Relaxed surfaces of TeSb2Sr4 (I-42d)

Miller indices refer to the conventional cell with roughly a = 9.9 Å, c = 9.9 Å. A slab's termination, or an adsorbate's site, needn't be the most stable one. Unless it was free, the lattice is the bulk crystal's, which may come from another functional.

A (100) slab (12 Sb, 24 Sr and 6 Te atoms), relaxed in r2SCAN+rVV10 with the first 19 atoms held:
42
Lattice="9.9504 0 0 0 9.9324 0 0 0 30.3255" pbc="T T F"
Te 4.975 4.966 11.941
Te 0 7.449 11.941
Sr 1.754 4.388 12.675
Sr 3.222 8.028 12.675
Sb 2.488 1.242 13.246
Sr 9.216 0.579 13.694
Sr 5.71 1.905 13.694
Sb 8.645 3.725 14.428
Sb 6.28 8.691 14.428
Sr 5.71 5.545 15.162
Sr 9.216 6.871 15.162
Sb 2.488 6.208 15.611
Sr 1.754 3.062 16.182
Sr 3.222 9.354 16.182
Te 0 0 16.916
Te 4.975 2.483 16.916
Sr 8.197 3.062 17.65
Sr 6.729 9.354 17.65
Sb 7.463 6.208 18.221
Sr 6.207 9.336 7.902
Sb 7.359 6.434 8.324
Sr 4.283 5.674 8.845
Sr 0.546 6.743 8.775
Sb 3.279 8.755 9.23
Sb 1.522 3.757 9.387
Sr 0.616 0.688 10.146
Sr 4.077 1.877 10.353
Sb 7.293 1.114 10.559
Sr 8.186 4.225 10.8
Sr 6.82 7.9 11.305
Sr 4.314 5.539 18.622
Sr 0.66 6.879 18.623
Sb 1.467 3.748 19.62
Sb 3.507 8.67 19.62
Sr 0.576 0.473 20.243
Sr 4.399 2.011 20.242
Sb 7.463 1.241 20.394
Sr 8.397 4.384 21.128
Sr 6.528 8.032 21.129
Te 5.324 4.94 21.904
Sr 2.487 6.208 21.858
Te 9.601 7.474 21.909

A (100) slab (12 Sb, 24 Sr and 6 Te atoms), relaxed in r2SCAN+rVV10:
42
Lattice="9.9504 0 0 0 9.9324 0 0 0 30.3255" pbc="T T F"
Te 5.293 2.601 7.714
Sr 8.289 3.403 8.481
Sr 6.147 9.483 8.452
Sb 7.529 6.52 9.085
Sr 4.455 5.458 9.319
Sr 0.701 6.82 9.657
Sb 1.343 3.735 10.097
Sb 3.461 8.619 10.095
Sr 4.232 1.929 10.777
Sr 0.789 0.643 11.036
Sb 7.51 1.269 11.267
Sr 6.762 8.085 11.928
Sr 8.174 4.446 11.993
Te 4.975 4.973 12.662
Te 0 7.467 12.774
Sr 1.769 4.384 13.381
Sr 3.237 8.016 13.399
Sb 2.489 1.244 13.966
Sr 9.199 0.582 14.42
Sr 5.69 1.913 14.4
Sb 8.638 3.725 15.163
Sb 6.263 8.691 15.163
Sr 5.69 5.536 15.926
Sr 9.199 6.868 15.906
Sb 2.489 6.206 16.36
Sr 1.769 3.065 16.945
Sr 3.237 9.366 16.926
Te 0 9.915 17.552
Te 4.975 2.476 17.663
Sr 8.174 3.003 18.333
Sr 6.762 9.297 18.398
Sb 7.51 6.18 19.058
Sr 0.789 6.806 19.29
Sr 4.232 5.52 19.549
Sb 1.343 3.714 20.229
Sb 3.461 8.763 20.231
Sr 0.701 0.629 20.669
Sr 4.455 1.991 21.006
Sb 7.529 0.929 21.241
Sr 8.289 4.047 21.844
Sr 6.147 7.899 21.873
Te 5.293 4.849 22.612

A (100) slab (12 Sb, 24 Sr and 6 Te atoms), relaxed in r2SCAN+rVV10 with the first 17 atoms held:
42
Lattice="9.9504 0 0 0 9.9324 0 0 0 29.8769" pbc="T T F"
Sb 2.488 1.242 12.227
Sr 9.216 0.579 12.675
Sr 5.71 1.905 12.675
Sb 8.645 3.725 13.409
Sb 6.28 8.691 13.409
Sr 5.71 5.545 14.143
Sr 9.216 6.871 14.143
Sb 2.488 6.208 14.592
Sr 1.754 3.062 15.162
Sr 3.222 9.354 15.162
Te 0 0 15.897
Te 4.975 2.483 15.897
Sr 8.197 3.062 16.631
Sr 6.729 9.354 16.631
Sb 7.463 6.208 17.202
Sr 4.241 5.545 17.65
Sr 0.734 6.871 17.65
Sr 4.276 5.614 7.868
Sr 0.699 6.802 7.868
Sb 1.608 3.807 8.341
Sb 3.367 8.608 8.341
Sr 0.709 0.749 9.192
Sr 4.266 1.734 9.192
Sb 7.463 1.242 9.662
Sr 8.277 4.243 10.21
Sr 6.648 8.172 10.21
Te 5.116 5.032 10.873
Te 9.81 7.383 10.873
Sr 1.824 4.401 11.676
Sr 3.151 8.015 11.676
Sb 1.331 3.711 18.324
Sb 3.644 8.704 18.324
Sr 0.661 0.628 19.311
Sr 4.314 1.855 19.311
Sb 7.463 1.242 19.37
Sr 8.095 4.343 20.095
Sr 6.831 8.072 20.095
Te 5.029 5.41 21.007
Te 9.896 7.005 21.007
Sr 2.018 4.284 21.448
Sr 2.957 8.131 21.448
Sb 2.488 1.242 22.019

A (112) slab (12 Sb, 24 Sr and 6 Te atoms), relaxed in r2SCAN+rVV10 with the first 18 atoms held:
42
Lattice="8.6121 0 0 0 14.0719 0 0 0 27.2256" pbc="T T F"
Sr 7.53 4.239 11.411
Sr 3.224 6.315 11.411
Sr 1.708 1.759 11.757
Sr 6.014 8.795 11.757
Te 4.327 3.518 12.898
Te 0.021 7.036 12.898
Sr 6.097 0.721 13.439
Sr 1.791 9.833 13.439
Sb 7.234 11.39 13.43
Sb 2.928 13.236 13.43
Sb 8.6 2.682 14.394
Sb 4.294 7.872 14.394
Sr 1.972 5.277 14.984
Sr 6.278 5.277 14.984
Sr 4.666 11.275 15.468
Sr 0.36 13.351 15.468
Sr 3.15 1.759 15.815
Sr 7.456 8.795 15.815
Sr 0.297 1.959 8.046
Sr 4.603 8.594 8.046
Te 2.725 0.153 8.885
Te 7.031 10.401 8.885
Sr 4.483 2.984 9.321
Sr 0.177 7.57 9.321
Sb 1.533 4.476 9.421
Sb 5.839 6.078 9.421
Sb 7.045 0.972 10.368
Sb 2.739 9.582 10.368
Sr 0.501 12.251 10.573
Sr 4.807 12.375 10.573
Te 1.401 10.626 17.024
Te 5.707 13.999 17.024
Sr 7.408 2.683 17.451
Sr 3.102 7.871 17.451
Sb 4.52 4.546 17.635
Sb 0.214 6.008 17.635
Sb 1.205 0.734 18.671
Sb 5.511 9.82 18.671
Sr 7.734 12.176 18.825
Sr 3.428 12.45 18.825
Sr 2.007 3.824 19.281
Sr 6.313 6.73 19.281

A (211) slab (12 Sb, 24 Sr and 6 Te atoms), relaxed in r2SCAN+rVV10 with the first 16 atoms held:
42
Lattice="8.6121 0 0 -0.0207 14.0593 0 0 0 27.5255" pbc="T T F"
Sr 1.177 8.687 11.704
Sr 5.399 10.663 11.761
Sr 6.842 6.111 11.994
Sr 2.525 13.141 11.993
Sb 8.569 11.434 13.114
Sb 4.339 7.919 13.213
Sb 5.781 3.483 13.646
Te 1.442 1.769 13.671
Sr 2.619 5.175 13.734
Sr 6.852 0.121 13.791
Te 0 7.042 14.686
Sb 4.263 12.358 14.711
Sr 2.354 9.729 15.166
Sr 6.66 9.728 15.165
Sr 4.061 1.662 15.765
Sr 8.284 3.638 15.822
Sr 2.715 3.65 7.992
Sr 8 6.331 8.214
Sr 3.961 13.04 8.228
Sb 5.642 4.457 9.006
Sb 1.644 0.867 9.083
Sb 2.842 10.473 9.548
Te 7.099 8.935 9.592
Sr 8.541 12.01 9.701
Sr 4.083 7.397 9.768
Sb 1.43 5.378 10.464
Te 5.88 13.932 10.588
Sr 8.055 2.601 10.809
Sr 3.897 2.571 11.204
Sr 5.433 6.152 16.167
Sr 1.109 13.051 16.531
Sb 2.854 4.37 17.1
Sb 7.215 0.968 17.255
Te 4.236 8.912 17.677
Sr 1.319 7.142 17.811
Sb 8.514 10.28 17.827
Sr 5.493 12.281 17.817
Te 3.155 0.317 18.888
Sb 7.42 5.286 18.885
Sr 5.219 2.929 18.999
Sr 0.878 2.618 19.062
Sr 6.667 8.344 19.531

A (001) slab (24 Sb, 48 Sr and 12 Te atoms), relaxed in r2SCAN+rVV10 with the first 38 atoms held:
84
Lattice="9.9504 0 0 0 19.9007 0 0 0 30.2987" pbc="T T F"
Sr 1.754 4.241 12.088
Sr 8.197 5.71 12.088
Sr 1.754 14.191 12.088
Sr 8.197 15.66 12.088
Te 4.975 4.975 12.666
Te 4.975 14.926 12.666
Sr 5.71 1.754 13.245
Sr 4.241 8.197 13.245
Sr 5.71 11.704 13.245
Sr 4.241 18.147 13.245
Sb 2.488 1.305 13.908
Sb 7.463 8.645 13.908
Sb 2.488 11.255 13.908
Sb 7.463 18.596 13.908
Sr 9.216 1.754 14.571
Sr 0.734 8.197 14.571
Sr 9.216 11.704 14.571
Sr 0.734 18.147 14.571
Te 0 4.975 15.149
Te 0 14.926 15.149
Sr 3.222 4.241 15.728
Sr 6.729 5.71 15.728
Sr 3.222 14.191 15.728
Sr 6.729 15.66 15.728
Sb 6.28 2.488 16.391
Sb 3.67 7.463 16.391
Sb 6.28 12.438 16.391
Sb 3.67 17.413 16.391
Sr 3.222 0.734 17.054
Sr 6.729 9.216 17.054
Sr 3.222 10.685 17.054
Sr 6.729 19.166 17.054
Te 0 0 17.632
Te 0 9.95 17.632
Sr 9.216 3.222 18.211
Sr 0.734 6.729 18.211
Sr 9.216 13.172 18.211
Sr 0.734 16.679 18.211
Te 9.94 0.006 7.882
Sr 9.475 3.058 8.394
Sr 0.477 16.849 8.388
Sr 0.617 6.581 8.462
Sr 9.336 13.322 8.454
Sb 7.479 6.002 8.835
Sb 2.474 13.896 8.832
Sb 2.582 4.04 8.866
Sb 7.372 15.864 8.863
Sr 5.661 3.179 9.645
Sr 4.388 6.733 9.693
Sr 5.566 13.17 9.702
Sr 4.291 16.714 9.661
Te 4.977 0.007 10.322
Te 4.971 9.943 10.289
Sr 1.822 0.688 10.583
Sr 8.132 19.209 10.596
Sr 8.061 9.122 10.751
Sr 1.881 10.776 10.759
Sb 1.266 7.597 11.374
Sb 8.682 12.286 11.357
Sb 8.648 2.504 11.468
Sb 1.306 17.41 11.456
Sb 2.515 13.6 18.822
Sb 7.438 16.235 18.826
Sb 2.597 3.724 18.935
Sb 7.353 6.24 18.932
Sr 5.774 3.073 19.525
Sr 4.174 6.875 19.531
Sr 5.688 13.128 19.725
Sr 4.267 16.728 19.716
Te 4.932 0.021 20.008
Te 5.019 9.93 19.994
Sr 1.72 0.54 20.606
Sr 8.229 9.407 20.614
Sr 1.835 10.67 20.645
Sr 8.12 19.182 20.633
Sb 8.885 2.511 21.459
Sb 1.066 7.443 21.458
Sb 9.083 12.373 21.458
Sb 0.867 17.475 21.46
Sr 1.664 4.328 21.855
Sr 8.286 5.622 21.85
Sr 1.871 14.459 21.905
Sr 8.079 15.394 21.91
Te 4.973 14.924 22.408
